Relaxed surfaces of MoCrO3 (P-3)

Miller indices refer to the conventional cell with roughly a = 5.1 Å, c = 14.4 Å. A slab's termination, or an adsorbate's site, needn't be the most stable one. Unless it was free, the lattice is the bulk crystal's, which may come from another functional.

A (0001) slab (6 Cr, 6 Mo and 18 O atoms), relaxed in r2SCAN+U:
30
Lattice="5.0741 0 0 -2.5371 4.3943 0 0 0 28.6943" pbc="T T F"
Cr 0 2.93 7.817
O 1.697 0.076 8.22
O 4.16 1.431 8.22
O 1.755 2.887 8.22
Cr 0 0 9.201
Cr 2.537 1.465 9.386
O 3.481 0.062 10.444
O 0.85 1.349 10.444
O 3.28 2.984 10.444
Mo 0 2.93 11.567
Mo 0 0 11.893
O -0.792 1.555 13.039
O 1.587 2.931 13.039
O -0.794 4.303 13.039
Mo 2.537 1.465 14.201
Mo 0 2.93 14.493
O 3.331 0.091 15.655
O 0.95 1.464 15.655
O 3.33 2.839 15.655
Mo 0 0 16.801
Mo 2.537 1.465 17.126
O -0.743 1.411 18.249
O 1.687 3.045 18.249
O -0.944 4.333 18.249
Cr 0 2.93 19.308
Cr 0 0 19.493
O 0.782 1.507 20.474
O -1.622 2.963 20.474
O 0.841 4.318 20.474
Cr 2.537 1.465 20.876

A (01-12) slab (18 Cr, 18 Mo and 54 O atoms), relaxed in r2SCAN+U:
90
Lattice="5.0741 0 0 0 16.9819 0 0 0 24.7411" pbc="T T F"
O 0.8 1.957 7.283
O 1.781 4.979 7.358
O 1.762 15.877 7.372
O 0.81 7.646 7.617
O 0.836 12.906 7.642
O 1.747 10.263 7.688
Mo 2.445 0.846 7.792
Mo 0.103 3.889 7.805
Mo 0.108 14.829 7.926
Cr 2.431 6.727 8.002
Cr 0.121 9.393 8.111
Cr 2.437 12.018 8.11
O 3.475 2.612 8.402
O 4.113 5.614 8.524
O 4.126 16.587 8.461
O 3.534 8.27 8.644
O 3.521 13.589 8.606
O 4.082 10.935 8.686
Mo 5.054 1.361 9.141
Mo 2.552 4.321 9.197
Cr 5.056 7.14 9.324
Mo 2.553 15.344 9.264
Cr 2.562 9.804 9.418
Cr 5.059 12.503 9.384
O 1.761 0.337 9.677
O 0.762 3.299 9.676
O 1.708 6.239 9.732
O 0.729 14.359 9.835
O 0.791 8.952 9.862
O 1.754 11.647 9.87
O 4.298 1.218 11.13
O 3.317 4.201 11.173
O 4.324 7.151 11.176
O 4.284 12.535 11.243
O 3.362 15.234 11.249
O 3.333 9.854 11.264
Mo 2.551 0.194 11.632
Mo 5.07 3.164 11.642
Mo 2.535 6.159 11.671
Cr 5.07 8.992 11.675
Cr 2.549 11.688 11.676
Cr 5.058 14.352 11.665
O 0.973 15.91 12.346
O 1.606 1.925 12.353
O 0.93 4.898 12.387
O 1.563 7.894 12.394
O 0.998 10.558 12.377
O 1.539 13.246 12.363
Mo 0.002 0.663 13.069
Mo 2.541 3.658 13.099
Mo 5.06 6.628 13.108
Cr 2.552 9.453 13.075
Cr 5.062 12.116 13.064
Cr 2.541 14.812 13.065
O 4.249 8.57 13.491
O 3.327 11.269 13.497
O 4.278 13.95 13.477
O 4.293 2.621 13.567
O 3.313 5.604 13.61
O 3.287 16.653 13.564
O 1.808 9.445 14.906
O 0.783 12.157 14.871
O 1.745 14.852 14.878
O 0.828 0.584 15.009
O 1.774 3.523 15.065
O 0.776 6.486 15.063
Cr 5.049 14 15.322
Cr 2.552 11.301 15.357
Cr 2.555 16.664 15.416
Mo 5.059 2.502 15.544
Mo 5.058 8.46 15.476
Mo 2.556 5.462 15.6
O 4.09 10.215 16.135
O 3.529 12.869 16.055
O 4.077 15.535 16.097
O 3.498 1.209 16.217
O 4.136 4.211 16.338
O 3.485 7.218 16.28
Cr 0.1 11.787 16.631
Cr 2.415 14.412 16.629
Cr 0.106 0.096 16.739
Mo 2.429 8.976 16.815
Mo 2.434 2.933 16.936
Mo 0.092 5.977 16.948
O 1.7 10.898 17.098
O 0.789 13.542 17.053
O 1.726 16.159 17.123
O 0.756 1.843 17.383
O 0.775 7.927 17.368
O 1.737 4.865 17.457

A (01-13) slab (24 Cr, 24 Mo and 72 O atoms), relaxed in r2SCAN+U with the first 52 atoms held:
120
Lattice="5.0741 0 0 -2.5371 19.6198 0 0 0 28.94" pbc="T T F"
Mo 2.537 1.136 11.919
Mo 0 7.722 11.878
O -0.819 9.696 11.886
O 0.819 18.781 11.91
O 1.585 2.969 12.243
O 1.765 16.13 12.326
Cr 2.537 17.993 12.447
Mo 2.537 4.815 12.536
O 3.324 6.818 12.578
O 0.776 13.498 12.739
Cr 0 15.377 12.843
O 0.973 0.029 12.866
O 1.792 10.828 13.134
Mo 0 1.873 13.228
O 4.276 3.884 13.252
Cr 2.537 12.727 13.269
O -0.989 17.033 13.322
O -1.548 14.397 13.729
O 0.798 7.926 13.799
Mo 0 9.937 13.823
Cr 0 18.703 13.781
O 3.282 0.982 13.917
O -0.973 11.782 14.185
Cr 2.537 16.053 14.208
O 1.761 17.932 14.312
O 1.751 4.993 14.473
Mo 2.537 6.995 14.514
Cr 0 13.437 14.604
O 0.772 15.3 14.725
O 3.489 8.841 14.808
Mo 2.537 10.674 15.132
O 1.718 12.649 15.141
O 0.819 2.114 15.164
Mo 0 4.089 15.173
O 4.122 5.922 15.497
O -0.772 19.083 15.58
Cr 2.537 1.326 15.702
Mo 0 7.768 15.791
O 0.787 9.77 15.832
O -1.761 16.451 15.994
O 3.51 2.981 16.12
Cr 2.537 18.33 16.098
O -0.745 13.781 16.389
Mo 2.537 4.826 16.483
O 1.739 6.837 16.506
Cr 0 15.68 16.524
O 4.085 0.366 16.576
Cr 0 2.036 17.036
O 0.989 17.349 16.984
O 3.335 10.879 17.054
Mo 2.537 12.89 17.077
O 0.745 3.935 17.171
O 0.721 1.65 7.151
Mo 2.163 0.941 7.958
O -0.771 18.617 7.965
O 3.293 2.588 8.283
O -1.738 15.841 8.705
Mo 2.581 17.754 8.7
Mo 2.453 4.286 8.879
O 1.508 19.584 8.869
Mo -0.057 1.783 9.158
O -0.797 13.248 9.153
O 0.637 3.801 9.266
Cr -0.121 15.035 9.289
O 3.338 10.644 9.544
O 0.959 16.673 9.574
Cr 2.648 12.443 9.712
O -0.764 7.954 9.921
O 1.711 0.866 9.972
O 1.533 14.082 10.032
Mo 0.014 18.497 9.964
Cr -0.112 9.778 10.099
Mo 2.527 7.007 10.389
O 0.994 11.453 10.434
O 3.339 4.964 10.495
Cr 2.509 15.725 10.504
O -1.82 17.645 10.639
O 1.544 8.833 10.847
Cr 0.021 13.082 10.939
O -0.794 14.991 11.085
O 4.285 2.022 11.156
Mo 0.002 4.024 11.264
Cr 2.515 10.46 11.315
O 0.955 5.857 11.516
O 3.324 12.351 11.51
O 1.554 14.713 17.416
Cr -0.037 18.991 17.446
O 1.73 1.252 17.55
O -0.79 7.957 17.75
Mo 0.013 9.952 17.816
Cr 2.575 16.355 17.807
O -1.766 18.227 17.982
O 0.952 11.808 18.089
O 3.355 5.077 18.391
Mo -0.066 13.606 18.353
Mo 2.508 7.054 18.469
O -0.772 15.602 18.47
O 4.233 2.395 18.786
O 1.58 8.896 18.829
Cr -0.006 4.272 18.98
Mo 2.635 10.733 19.009
O 3.331 12.714 19.054
O 0.676 19.341 19.227
Cr 2.449 1.628 19.373
O 0.944 5.936 19.422
O 1.884 16.612 19.513
Mo -0.124 7.771 19.703
O -0.806 9.778 19.763
O 1.505 3.294 19.867
Cr 2.429 18.475 19.871
Cr 2.617 4.948 20.173
O 0.862 0.649 20.286
Mo 0.17 16.499 20.307
O 3.284 6.805 20.405
Cr -0.183 2.277 20.584
O 4.218 4.11 20.743
O -1.18 17.744 20.827
Cr -0.05 19.319 21.017
O 3.278 1.464 21.159
O 1.262 18.052 21.41

A (11-22) slab (30 Cr, 30 Mo and 90 O atoms), relaxed in r2SCAN+U:
150
Lattice="8.7886 0 0 0 15.3913 0 0 0 27.114" pbc="T T F"
O 1.791 8.382 7.671
Mo 2.549 10.544 7.676
O 4.547 7.558 7.825
O 7.21 7.644 7.872
Cr 5.864 9.004 8.11
O 2.804 12.602 8.053
Cr 8.716 8.894 8.293
O 7.281 10.194 8.252
O 8.583 13.056 8.277
Mo 4.17 1.535 8.36
O 5.913 12.983 8.356
O 4.356 10.261 8.53
O 0.967 10.517 8.685
Mo 1.444 14.119 8.686
Mo 7.28 14.584 8.696
Cr 2.927 7.323 8.755
O 2.876 0.335 8.979
O 0.104 0.422 8.958
O 4.29 3.373 8.999
Cr 5.854 6.719 9.002
O 5.872 0.788 9.063
O 7.503 3.432 9.137
O 1.4 3.521 9.155
Mo 4.344 12.244 9.419
Mo 7.281 11.869 9.466
Cr 8.788 4.817 9.62
Cr 2.891 4.552 9.681
O 1.571 6.084 9.82
O 4.235 6.046 9.913
O 5.831 8.407 9.962
Mo 0.079 2.149 10.145
Mo 5.933 2.661 10.231
O 7.324 6.08 10.16
O 0.103 8.494 10.169
O 2.8 8.519 10.217
Cr 4.379 9.682 10.54
Cr 1.403 10.001 10.495
O 7.272 13.782 10.595
O 1.575 13.886 10.739
O 2.989 11.114 10.76
O 5.706 11.147 10.77
O 4.306 13.872 10.766
O 8.767 11.187 10.996
Mo 2.947 0.103 11.066
Mo 5.86 15.25 11.11
Cr 7.333 7.845 11.173
Cr 1.462 7.47 11.272
O 7.278 1.445 11.395
O 8.744 4.083 11.395
O 4.501 1.492 11.45
O 1.496 1.514 11.635
O 5.769 4.237 11.616
O 3.049 4.268 11.55
Cr 4.395 5.749 11.876
Mo 8.771 13.095 11.889
Cr 7.331 5.352 12.018
Mo 2.936 12.777 12.025
O 8.673 6.842 12.285
O 5.99 6.863 12.31
O 1.431 9.239 12.331
O 2.929 6.937 12.498
O 7.189 9.337 12.46
O 4.509 9.352 12.467
Mo 1.473 3.407 12.685
Cr 5.858 10.849 12.71
Mo 4.386 3.109 12.785
Cr 8.757 10.497 12.874
O 7.401 11.998 13.114
O 2.927 14.693 13.064
O 5.949 14.757 13.146
O 1.316 12.014 13.169
O 8.695 14.744 13.198
O 4.436 12.061 13.328
Mo 7.333 0.987 13.471
Cr 2.928 8.711 13.497
Mo 1.456 0.686 13.644
Cr 5.861 8.353 13.618
O 4.352 5.004 13.786
O 0.094 2.32 13.916
O 7.473 5.05 13.946
O 2.84 2.308 13.969
O 1.388 5.066 14.001
O 5.862 2.371 14.051
Cr 0.032 6.567 14.24
Mo 4.403 13.955 14.33
Cr 2.931 6.216 14.404
Mo 7.316 13.657 14.429
O 4.279 7.712 14.648
O 5.86 10.127 14.617
O 1.599 7.727 14.655
O 7.358 7.825 14.784
O 0.116 10.222 14.83
O 2.799 10.202 14.805
Mo 5.853 4.287 15.09
Cr 1.458 11.712 15.097
Mo 0.018 3.969 15.226
Cr 4.393 11.316 15.238
O 7.293 0.159 15.48
O 3.02 12.827 15.499
O 5.74 12.796 15.565
O 1.511 0.228 15.72
O 4.288 0.181 15.665
O 0.045 12.981 15.719
Cr 7.327 9.595 15.843
Cr 1.456 9.219 15.942
Mo 5.842 1.57 16.049
Mo 2.928 1.814 16.005
O 0.022 5.877 16.119
O 4.483 3.193 16.349
O 3.082 5.917 16.345
O 7.214 3.179 16.376
O 5.8 5.95 16.355
O 1.517 3.282 16.52
Cr 7.386 7.063 16.619
Cr 4.409 7.382 16.575
O 5.988 8.545 16.897
O 8.685 8.57 16.946
Mo 2.856 14.403 16.884
O 1.465 10.985 16.954
Mo 8.71 14.915 16.969
O 2.958 8.657 17.152
O 4.554 11.018 17.202
O 7.217 10.98 17.295
Cr 5.897 12.513 17.434
Cr 0.001 12.248 17.495
Mo 1.508 5.195 17.649
Mo 4.445 4.82 17.696
O 7.389 13.543 17.96
O 1.286 13.632 17.978
O 2.917 0.886 18.051
O 5.913 1.338 18.136
Cr 2.935 10.345 18.113
O 4.498 13.691 18.116
O 8.685 1.251 18.157
Mo 1.509 2.48 18.419
Mo 7.345 2.945 18.429
O 7.821 6.547 18.429
Cr 5.862 9.741 18.36
O 4.433 6.803 18.585
Mo 4.619 0.138 18.754
O 0.205 4.009 18.838
O 2.875 4.082 18.759
Cr 0.072 8.171 18.821
O 1.508 6.87 18.862
Cr 2.925 8.06 19.004
O 5.985 4.462 19.062
O 1.578 9.42 19.243
O 4.242 9.506 19.29
Mo 6.239 6.52 19.439
O 6.998 8.682 19.443
